Relaxed structures: amorphous Ba2P2O7 on GaN

The learned potential PET-MAD made the insulator by melting and quenching. DFT then relaxed each cell, the stacks only partly.

A periodic stack with two interfaces, and hydrogen caps where the channel is cut (Ba20Ga120H18N120O79P20), relaxed in r2SCAN:
377
Lattice="9.5674 5.5237 0 -9.5674 5.5237 0 0 0 52.2867" pbc="T T T"
Ga 4.671 8.291 0.007
Ga 0.141 5.716 0.141
Ga 1.568 8.074 0.078
Ga -4.758 8.242 0.086
Ga -1.606 8.335 0.117
Ga -3.111 5.548 0.171
N 1.658 10.027 0.527
N -0.011 1.815 0.55
N 3.169 1.829 0.551
N -3.224 1.864 0.568
N -4.728 4.63 0.637
N 1.635 4.594 0.619
N 4.774 4.578 0.604
N -1.475 4.65 0.619
N 7.95 4.662 0.591
N 3.181 7.277 0.734
N -3.173 7.385 0.745
N -0.088 7.469 0.849
Ga -3.193 1.848 2.55
Ga 0.001 1.838 2.523
Ga 3.175 1.834 2.536
Ga 1.607 10.113 2.522
Ga -4.79 4.608 2.582
Ga -1.571 4.6 2.591
Ga 1.614 4.592 2.573
Ga 4.778 4.606 2.578
Ga 7.975 4.621 2.57
Ga 3.189 7.349 2.633
Ga -3.186 7.371 2.658
Ga -0.01 7.38 2.714
N 0 0 3.237
N -4.784 2.762 3.237
N -1.595 2.762 3.237
N 1.595 2.762 3.237
N 4.784 2.762 3.237
N -6.378 5.524 3.237
N -3.189 5.524 3.237
N 0 5.524 3.237
N 3.189 5.524 3.237
N 6.378 5.524 3.237
N -1.595 8.286 3.237
N 1.595 8.286 3.237
Ga 0 0 5.194
Ga -4.784 2.762 5.194
Ga -1.595 2.762 5.194
Ga 1.595 2.762 5.194
Ga 4.784 2.762 5.194
Ga -6.378 5.524 5.194
Ga -3.189 5.524 5.194
Ga 0 5.524 5.194
Ga 3.189 5.524 5.194
Ga 6.378 5.524 5.194
Ga -1.595 8.286 5.194
Ga 1.595 8.286 5.194
N -3.189 1.841 5.835
N 0 1.841 5.835
N 3.189 1.841 5.835
N -7.973 4.603 5.835
N -4.784 4.603 5.835
N -1.595 4.603 5.835
N 1.595 4.603 5.835
N 4.784 4.603 5.835
N 7.973 4.603 5.835
N -3.189 7.365 5.835
N 0 7.365 5.835
N 3.189 7.365 5.835
Ga -3.189 1.841 7.792
Ga 0 1.841 7.792
Ga 3.189 1.841 7.792
Ga -7.973 4.603 7.792
Ga -4.784 4.603 7.792
Ga -1.595 4.603 7.792
Ga 1.595 4.603 7.792
Ga 4.784 4.603 7.792
Ga 7.973 4.603 7.792
Ga -3.189 7.365 7.792
Ga 0 7.365 7.792
Ga 3.189 7.365 7.792
N 0 0 8.432
N -4.784 2.762 8.432
N -1.595 2.762 8.432
N 1.595 2.762 8.432
N 4.784 2.762 8.432
N -6.378 5.524 8.432
N -3.189 5.524 8.432
N 0 5.524 8.432
N 3.189 5.524 8.432
N 6.378 5.524 8.432
N -1.595 8.286 8.432
N 1.595 8.286 8.432
Ga 0 0 10.389
Ga -4.784 2.762 10.389
Ga -1.595 2.762 10.389
Ga 1.595 2.762 10.389
Ga 4.784 2.762 10.389
Ga -6.378 5.524 10.389
Ga -3.189 5.524 10.389
Ga 0 5.524 10.389
Ga 3.189 5.524 10.389
Ga 6.378 5.524 10.389
Ga -1.595 8.286 10.389
Ga 1.595 8.286 10.389
N -3.189 1.841 11.029
N 0 1.841 11.029
N 3.189 1.841 11.029
N -7.973 4.603 11.029
N -4.784 4.603 11.029
N -1.595 4.603 11.029
N 1.595 4.603 11.029
N 4.784 4.603 11.029
N 7.973 4.603 11.029
N -3.189 7.365 11.029
N 0 7.365 11.029
N 3.189 7.365 11.029
H -3.189 1.841 12.049
H 0 1.841 12.049
H 3.189 1.841 12.049
H -7.973 4.603 12.049
H -1.595 4.603 12.049
H 4.784 4.603 12.049
H -3.189 7.365 12.049
H 0 7.365 12.049
H 3.189 7.365 12.049
H -3.189 1.841 16.009
H 0 1.841 16.009
H 3.189 1.841 16.009
H -7.973 4.603 16.009
H -1.595 4.603 16.009
H 4.784 4.603 16.009
H -3.189 7.365 16.009
H 0 7.365 16.009
H 3.189 7.365 16.009
N -3.189 1.841 17.029
N 0 1.841 17.029
N 3.189 1.841 17.029
N -7.973 4.603 17.029
N -4.784 4.603 17.029
N -1.595 4.603 17.029
N 1.595 4.603 17.029
N 4.784 4.603 17.029
N 7.973 4.603 17.029
N -3.189 7.365 17.029
N 0 7.365 17.029
N 3.189 7.365 17.029
Ga 0 0 17.669
Ga -4.784 2.762 17.669
Ga -1.595 2.762 17.669
Ga 1.595 2.762 17.669
Ga 4.784 2.762 17.669
Ga -6.378 5.524 17.669
Ga -3.189 5.524 17.669
Ga 0 5.524 17.669
Ga 3.189 5.524 17.669
Ga 6.378 5.524 17.669
Ga -1.595 8.286 17.669
Ga 1.595 8.286 17.669
N 0 0 19.626
N -4.784 2.762 19.626
N -1.595 2.762 19.626
N 1.595 2.762 19.626
N 4.784 2.762 19.626
N -6.378 5.524 19.626
N -3.189 5.524 19.626
N 0 5.524 19.626
N 3.189 5.524 19.626
N 6.378 5.524 19.626
N -1.595 8.286 19.626
N 1.595 8.286 19.626
Ga -3.189 1.841 20.266
Ga 0 1.841 20.266
Ga 3.189 1.841 20.266
Ga -7.973 4.603 20.266
Ga -4.784 4.603 20.266
Ga -1.595 4.603 20.266
Ga 1.595 4.603 20.266
Ga 4.784 4.603 20.266
Ga 7.973 4.603 20.266
Ga -3.189 7.365 20.266
Ga 0 7.365 20.266
Ga 3.189 7.365 20.266
N -3.189 1.841 22.223
N 0 1.841 22.223
N 3.189 1.841 22.223
N -7.973 4.603 22.223
N -4.784 4.603 22.223
N -1.595 4.603 22.223
N 1.595 4.603 22.223
N 4.784 4.603 22.223
N 7.973 4.603 22.223
N -3.189 7.365 22.223
N 0 7.365 22.223
N 3.189 7.365 22.223
Ga 0 0 22.863
Ga -4.784 2.762 22.863
Ga -1.595 2.762 22.863
Ga 1.595 2.762 22.863
Ga 4.784 2.762 22.863
Ga -6.378 5.524 22.863
Ga -3.189 5.524 22.863
Ga 0 5.524 22.863
Ga 3.189 5.524 22.863
Ga 6.378 5.524 22.863
Ga -1.595 8.286 22.863
Ga 1.595 8.286 22.863
N 0 0 24.82
N -4.784 2.762 24.82
N -1.595 2.762 24.82
N 1.595 2.762 24.82
N 4.784 2.762 24.82
N -6.378 5.524 24.82
N -3.189 5.524 24.82
N 0 5.524 24.82
N 3.189 5.524 24.82
N 6.378 5.524 24.82
N -1.595 8.286 24.82
N 1.595 8.286 24.82
Ga 3.182 1.842 25.442
Ga 1.581 4.598 25.419
Ga 4.809 4.599 25.447
Ga -0.026 1.839 25.518
Ga -7.972 4.617 25.476
Ga -4.782 4.622 25.46
Ga -1.617 4.599 25.517
Ga 7.966 4.61 25.47
Ga -3.186 7.341 25.496
Ga -0.001 7.359 25.45
Ga 3.201 7.394 25.463
Ga 6.397 7.353 25.455
N 6.406 7.292 27.341
N 3.153 1.871 27.377
N -7.97 4.627 27.441
N -4.845 4.646 27.369
N 1.596 4.624 27.38
N 4.791 4.598 27.431
N 7.951 4.592 27.399
N -3.195 7.31 27.446
N 0.022 7.344 27.397
N -0.058 1.845 27.491
N -1.625 4.624 27.478
N 3.232 7.409 27.544
Ga 3.203 5.529 27.789
Ga -4.629 2.825 28.031
Ga 1.568 2.757 28.002
Ga -0.019 5.518 28.022
Ga -6.382 5.569 28.034
Ga -4.785 8.268 27.968
Ga -1.612 8.263 27.957
Ga 9.526 5.515 28.063
Ga 1.579 8.309 28.055
Ga 6.393 5.541 28.177
Ga -1.765 2.82 28.265
Ga -3.273 5.358 28.312
O -3.454 3.456 29.337
O 1.545 3.08 29.843
O -4.911 8.18 29.827
O -1.318 8.409 29.798
O 0.101 5.184 29.88
O -6.072 5.891 29.872
O 1.218 8.377 29.887
O -0.022 10.588 29.893
O -0.963 2.883 30.048
O 6.311 5.696 29.962
O -3.561 6.093 30.067
P 0.27 3.721 30.449
P -0.039 9.131 30.398
P -4.916 6.733 30.474
Ba -3.225 2.18 31.649
O 2.912 6.603 31.639
Ba 6.469 3.859 31.655
O 0.411 3.857 31.939
O -0.208 8.976 31.884
O -5.029 6.968 31.958
Ba 0.434 6.421 32.536
O 0.834 0.882 32.695
O 4.864 5.504 32.874
P 3.546 6.346 32.998
O 7.897 5.821 33.184
Ba 2.514 2.838 33.272
P -0.259 0.562 33.642
O 3.968 7.667 33.699
O 2.548 5.545 33.874
O -0.898 4.314 34.51
O 0.275 10.381 34.523
O -2.719 2.552 34.621
O -0.28 1.79 34.726
P -1.358 2.998 35.122
O 4.633 3.05 35.113
Ba -6.285 4.042 35.407
Ba 5.694 5.744 35.385
O -0.693 8.213 35.448
O -6.804 7.056 35.931
P -0.315 9.618 35.872
O -4.448 6.235 36.047
P -5.336 7.474 36.079
O 8.115 4.965 36.381
Ba -1.837 5.973 36.431
O -1.221 3.044 36.64
O 3.632 7.284 36.71
O 0.924 9.702 36.77
O 4.466 2.613 37.577
O 3.755 4.999 37.619
Ba 0.512 1.28 37.701
P 3.305 6.503 37.945
P 3.643 3.598 38.517
O 2.224 3.163 38.617
O 1.969 6.559 38.582
O -2.524 5.803 38.804
O -3.936 3.679 39.028
O 4.462 6.94 39.033
O 4.431 3.872 39.756
P 4.535 8.383 39.793
O 3.18 9.031 39.758
P -3.033 4.889 39.889
O 0.217 10.754 40.082
Ba 0.689 8.061 40.414
O -1.926 4.125 40.572
O -4.063 5.49 40.815
O 4.996 8.021 41.179
O -1.563 0.93 41.465
Ba 5.488 5.536 41.464
P 9.25 5.542 41.493
O -0.657 9.728 42.212
Ba -0.312 3.344 42.265
Ba -5.881 4.625 42.341
O 0.782 0.729 42.356
O 1.001 5.731 42.371
O 2.005 7.965 42.829
O 3.42 5.822 43.21
P 2.043 6.478 43.187
O -3.306 4.661 44.25
O 4.521 8.284 44.263
Ba 0.408 10.423 44.625
O -0.743 3.213 44.833
O -6.549 5.321 44.801
O 1.618 6.313 44.791
P -4.025 3.573 44.975
O -0.211 7.995 45.445
O -3.06 2.49 45.647
P -1.417 2.599 46.02
P 0.881 7.086 46.015
P -5.854 5.511 46.135
Ba -2.319 6.39 46.106
Ba 4.128 6.275 46.169
O -4.992 6.747 46.221
O -1.055 1.136 46.26
O -4.726 4.24 46.287
O 2.009 7.813 46.73
O 0.252 5.996 46.867
O -1.441 3.441 47.291
O -6.772 5.318 47.318
O 4.673 4.499 48.314
O -2.962 7.146 48.493
O 5.039 6.881 48.576
Ba 3.319 2.121 48.845
Ba -1.39 0.989 49.02
Ba -4.023 3.961 49.178
Ba 0.032 4.811 49.339
Ba 1.882 9.179 49.336
P 4.823 5.579 49.397
P -2.938 7.335 49.996
O 1.448 3.019 50.314
O 6.097 5.434 50.322
O 3.583 5.51 50.317
O -6.154 5.615 50.282
O -1.813 3.052 50.379
O 0.123 10.723 50.364
O -4.251 7.995 50.508
O -1.734 8.145 50.5
O -2.819 5.886 50.591
O 3.964 8.439 50.645
O 1.032 6.714 50.966
Ga 1.558 2.77 52.122
Ga -6.315 5.491 52.087
Ga -1.6 2.804 52.182
Ga 3.191 5.53 52.197
Ga 0.06 10.996 52.155
Ga 6.329 5.535 52.264

A periodic stack with two interfaces, and hydrogen caps where the channel is cut (Ba20Ga120H18N120O79P20), relaxed in r2SCAN:
377
Lattice="9.5674 5.5237 0 -9.5674 5.5237 0 0 0 51.1069" pbc="T T T"
Ga 1.601 2.777 -0.001
Ga 6.467 5.344 0.021
Ga 4.787 2.778 0.075
Ga -6.327 5.487 0.072
Ga -1.765 8.406 0.073
N -4.676 4.524 0.432
N 1.575 4.707 0.363
N 0.031 1.851 0.579
N -7.935 4.616 0.619
N 4.736 4.615 0.632
N 6.425 7.257 0.565
N -0.119 7.44 0.65
N -1.564 4.507 0.721
N -3.254 7.342 0.693
N -6.382 7.36 0.666
N 3.103 7.447 0.76
N -1.506 10.166 0.812
Ga -0.006 1.837 2.547
Ga -4.759 4.585 2.537
Ga 1.589 4.627 2.522
Ga 6.397 7.35 2.548
Ga 3.186 1.842 2.611
Ga -1.587 4.583 2.616
Ga 4.778 4.61 2.596
Ga -3.194 7.36 2.629
Ga -0.014 7.379 2.586
Ga 3.175 7.379 2.643
Ga 1.588 10.124 2.573
Ga 7.988 4.611 2.672
N 0 0 3.237
N -4.784 2.762 3.237
N -1.595 2.762 3.237
N 1.595 2.762 3.237
N 4.784 2.762 3.237
N -6.378 5.524 3.237
N -3.189 5.524 3.237
N 0 5.524 3.237
N 3.189 5.524 3.237
N 6.378 5.524 3.237
N -1.595 8.286 3.237
N 1.595 8.286 3.237
Ga 0 0 5.194
Ga -4.784 2.762 5.194
Ga -1.595 2.762 5.194
Ga 1.595 2.762 5.194
Ga 4.784 2.762 5.194
Ga -6.378 5.524 5.194
Ga -3.189 5.524 5.194
Ga 0 5.524 5.194
Ga 3.189 5.524 5.194
Ga 6.378 5.524 5.194
Ga -1.595 8.286 5.194
Ga 1.595 8.286 5.194
N -3.189 1.841 5.835
N 0 1.841 5.835
N 3.189 1.841 5.835
N -7.973 4.603 5.835
N -4.784 4.603 5.835
N -1.595 4.603 5.835
N 1.595 4.603 5.835
N 4.784 4.603 5.835
N 7.973 4.603 5.835
N -3.189 7.365 5.835
N 0 7.365 5.835
N 3.189 7.365 5.835
Ga -3.189 1.841 7.792
Ga 0 1.841 7.792
Ga 3.189 1.841 7.792
Ga -7.973 4.603 7.792
Ga -4.784 4.603 7.792
Ga -1.595 4.603 7.792
Ga 1.595 4.603 7.792
Ga 4.784 4.603 7.792
Ga 7.973 4.603 7.792
Ga -3.189 7.365 7.792
Ga 0 7.365 7.792
Ga 3.189 7.365 7.792
N 0 0 8.432
N -4.784 2.762 8.432
N -1.595 2.762 8.432
N 1.595 2.762 8.432
N 4.784 2.762 8.432
N -6.378 5.524 8.432
N -3.189 5.524 8.432
N 0 5.524 8.432
N 3.189 5.524 8.432
N 6.378 5.524 8.432
N -1.595 8.286 8.432
N 1.595 8.286 8.432
Ga 0 0 10.389
Ga -4.784 2.762 10.389
Ga -1.595 2.762 10.389
Ga 1.595 2.762 10.389
Ga 4.784 2.762 10.389
Ga -6.378 5.524 10.389
Ga -3.189 5.524 10.389
Ga 0 5.524 10.389
Ga 3.189 5.524 10.389
Ga 6.378 5.524 10.389
Ga -1.595 8.286 10.389
Ga 1.595 8.286 10.389
N -3.189 1.841 11.029
N 0 1.841 11.029
N 3.189 1.841 11.029
N -7.973 4.603 11.029
N -4.784 4.603 11.029
N -1.595 4.603 11.029
N 1.595 4.603 11.029
N 4.784 4.603 11.029
N 7.973 4.603 11.029
N -3.189 7.365 11.029
N 0 7.365 11.029
N 3.189 7.365 11.029
H -3.189 1.841 12.049
H 0 1.841 12.049
H 3.189 1.841 12.049
H -7.973 4.603 12.049
H -1.595 4.603 12.049
H 4.784 4.603 12.049
H -3.189 7.365 12.049
H 0 7.365 12.049
H 3.189 7.365 12.049
H -3.189 1.841 16.009
H 0 1.841 16.009
H 3.189 1.841 16.009
H -7.973 4.603 16.009
H -1.595 4.603 16.009
H 4.784 4.603 16.009
H -3.189 7.365 16.009
H 0 7.365 16.009
H 3.189 7.365 16.009
N -3.189 1.841 17.029
N 0 1.841 17.029
N 3.189 1.841 17.029
N -7.973 4.603 17.029
N -4.784 4.603 17.029
N -1.595 4.603 17.029
N 1.595 4.603 17.029
N 4.784 4.603 17.029
N 7.973 4.603 17.029
N -3.189 7.365 17.029
N 0 7.365 17.029
N 3.189 7.365 17.029
Ga 0 0 17.669
Ga -4.784 2.762 17.669
Ga -1.595 2.762 17.669
Ga 1.595 2.762 17.669
Ga 4.784 2.762 17.669
Ga -6.378 5.524 17.669
Ga -3.189 5.524 17.669
Ga 0 5.524 17.669
Ga 3.189 5.524 17.669
Ga 6.378 5.524 17.669
Ga -1.595 8.286 17.669
Ga 1.595 8.286 17.669
N 0 0 19.626
N -4.784 2.762 19.626
N -1.595 2.762 19.626
N 1.595 2.762 19.626
N 4.784 2.762 19.626
N -6.378 5.524 19.626
N -3.189 5.524 19.626
N 0 5.524 19.626
N 3.189 5.524 19.626
N 6.378 5.524 19.626
N -1.595 8.286 19.626
N 1.595 8.286 19.626
Ga -3.189 1.841 20.266
Ga 0 1.841 20.266
Ga 3.189 1.841 20.266
Ga -7.973 4.603 20.266
Ga -4.784 4.603 20.266
Ga -1.595 4.603 20.266
Ga 1.595 4.603 20.266
Ga 4.784 4.603 20.266
Ga 7.973 4.603 20.266
Ga -3.189 7.365 20.266
Ga 0 7.365 20.266
Ga 3.189 7.365 20.266
N -3.189 1.841 22.223
N 0 1.841 22.223
N 3.189 1.841 22.223
N -7.973 4.603 22.223
N -4.784 4.603 22.223
N -1.595 4.603 22.223
N 1.595 4.603 22.223
N 4.784 4.603 22.223
N 7.973 4.603 22.223
N -3.189 7.365 22.223
N 0 7.365 22.223
N 3.189 7.365 22.223
Ga 0 0 22.863
Ga -4.784 2.762 22.863
Ga -1.595 2.762 22.863
Ga 1.595 2.762 22.863
Ga 4.784 2.762 22.863
Ga -6.378 5.524 22.863
Ga -3.189 5.524 22.863
Ga 0 5.524 22.863
Ga 3.189 5.524 22.863
Ga 6.378 5.524 22.863
Ga -1.595 8.286 22.863
Ga 1.595 8.286 22.863
N 0 0 24.82
N -4.784 2.762 24.82
N -1.595 2.762 24.82
N 1.595 2.762 24.82
N 4.784 2.762 24.82
N -6.378 5.524 24.82
N -3.189 5.524 24.82
N 0 5.524 24.82
N 3.189 5.524 24.82
N 6.378 5.524 24.82
N -1.595 8.286 24.82
N 1.595 8.286 24.82
Ga -0.017 1.823 25.447
Ga 1.599 4.621 25.448
Ga 0 7.343 25.439
Ga 3.192 7.361 25.45
Ga -3.168 1.855 25.465
Ga 3.18 1.854 25.48
Ga -7.97 4.602 25.459
Ga -4.78 4.622 25.5
Ga -1.61 4.605 25.525
Ga 4.788 4.605 25.458
Ga 7.982 4.611 25.474
Ga -3.203 7.361 25.495
N -0.021 1.7 27.347
N -0.009 7.283 27.348
N -3.127 1.894 27.389
N 4.83 4.633 27.407
N 1.678 4.662 27.368
N 3.218 7.37 27.415
N 1.631 10.067 27.407
N 3.139 1.896 27.453
N -1.666 4.623 27.477
N -4.802 4.66 27.484
N -3.243 7.408 27.474
N -1.572 10.121 27.465
Ga -4.746 2.792 27.936
Ga -1.571 8.246 27.919
Ga 1.57 8.213 27.937
Ga 1.468 2.802 27.979
Ga 3.248 5.542 28.037
Ga 6.413 5.586 27.982
Ga 4.724 2.818 28.087
Ga 0.013 5.343 28.137
Ga -6.415 5.567 28.074
Ga 0.067 10.979 28.093
Ga -1.44 2.804 28.205
Ga -3.211 5.582 28.278
O 0.218 3.45 29.189
O 1.314 7.852 29.785
O 4.882 8.083 29.817
O -1.21 8.232 29.785
O -9.14 5.288 29.933
O 3.475 5.51 29.926
O -6.688 5.944 29.881
O -0.218 5.897 29.931
O 6.311 5.902 29.857
O -2.18 2.619 30.045
O 4.458 3.162 29.967
O -3.428 5.884 30.052
P 6.127 7.327 30.416
P -0.049 7.364 30.359
P -7.87 5.501 30.842
P 3.811 4.289 30.865
O 2.521 3.918 31.547
O -7.326 4.235 31.508
Ba 0.047 3.302 31.63
Ba -2.991 8.048 31.65
O 1.386 1.06 31.847
Ba -4.552 4.657 31.816
O 4.86 4.634 31.932
O -0.059 7.442 31.862
O 5.842 7.375 31.907
Ba 2.609 7.27 32.059
O -2.198 3.943 33.148
O -3.45 6.437 33.863
O -1.993 9.323 33.881
Ba 6.083 5.943 34.007
O 2.858 8.868 34.175
P -1.635 3.674 34.514
O -0.117 3.657 34.538
O 0.379 8.951 34.531
O -1.272 7.165 34.97
P -1.133 8.773 34.987
P 1.82 9.357 35.114
O -2.232 2.459 35.224
O 3.766 5.561 35.171
P -2.688 6.381 35.151
O -2.148 4.916 35.499
O -7.752 5.244 35.59
Ba 1.778 2.377 35.79
O -3.358 6.892 36.387
O 1.809 8.355 36.413
O -1.399 9.293 36.358
P 4.004 5.348 36.644
O 4.312 8.544 36.883
O 5.422 5.703 37.106
O 3.566 3.992 37.17
O 2.977 6.416 37.438
P 3.025 8.029 37.384
O -0.111 3.164 37.635
Ba -2.845 2.774 37.75
Ba -3.354 8.751 38.158
O 1.718 1.695 38.562
O 2.542 8.412 38.765
P 0.429 2.441 38.861
Ba 0.781 6.456 39.225
O -4.337 4.9 39.269
O -1.048 8.502 39.512
O -0.608 1.591 39.575
O 0.761 3.716 39.849
Ba -6.977 5.223 40.017
O -3.136 3.084 40.551
P -3.82 4.435 40.609
O -3.637 7.764 40.91
P -0.741 8.798 40.969
O -2.593 5.444 41.063
O 0.756 8.722 41.238
P 1.288 3.833 41.392
O 1.676 5.314 41.419
O 2.361 2.799 41.627
O -1.475 9.954 41.616
O -4.9 4.544 41.687
P -2.808 6.871 41.762
O -1.265 7.418 41.773
Ba -1.573 1.595 42.022
O 0.107 3.569 42.335
O -3.13 6.681 43.215
Ba 0.98 6.963 43.57
O 6.296 6.542 43.932
Ba -2.767 9.385 44.141
Ba 1.811 2.577 44.331
Ba -4.769 4.312 44.276
O -8.918 5.787 44.461
O 2.179 9.227 44.51
O -0.32 8.989 44.766
O 2.126 5.111 44.946
O -5.56 6.817 44.888
P 0.896 9.923 45.073
P 6.453 7.018 45.408
O -2.12 2.671 45.485
O 5.08 7.478 45.954
O 6.975 5.777 46.213
P -4.876 6.97 46.233
O -3.993 8.202 46.332
P 1.499 5.179 46.372
O 0.487 6.362 46.397
O 0.736 3.847 46.59
O 1.051 10.023 46.604
O -4.216 5.672 46.662
O -6.202 7.243 47.215
O 2.608 5.409 47.401
Ba -0.213 1.378 47.512
Ba -1.74 4.715 47.479
Ba 2.969 8.125 47.563
Ba 5.116 4.915 47.93
Ba -0.721 8.614 48.061
P -6.309 7.215 48.8
O 1.921 2.333 49.177
O -1.586 2.9 49.163
O -6.215 5.757 49.249
O 1.338 7.989 49.326
O -5.132 8.067 49.288
O -0.207 10.784 49.284
O -1.643 6.12 49.713
O 4.329 6.735 49.669
O 6.763 3.918 49.789
Ga -1.583 2.735 50.969
Ga -0.211 5.651 51.035
Ga 3.265 5.725 51.049
Ga 0.011 11.028 51.045
Ga -2.985 5.558 51.082
Ga 4.768 8.051 51.076
Ga 1.513 8.292 51.092
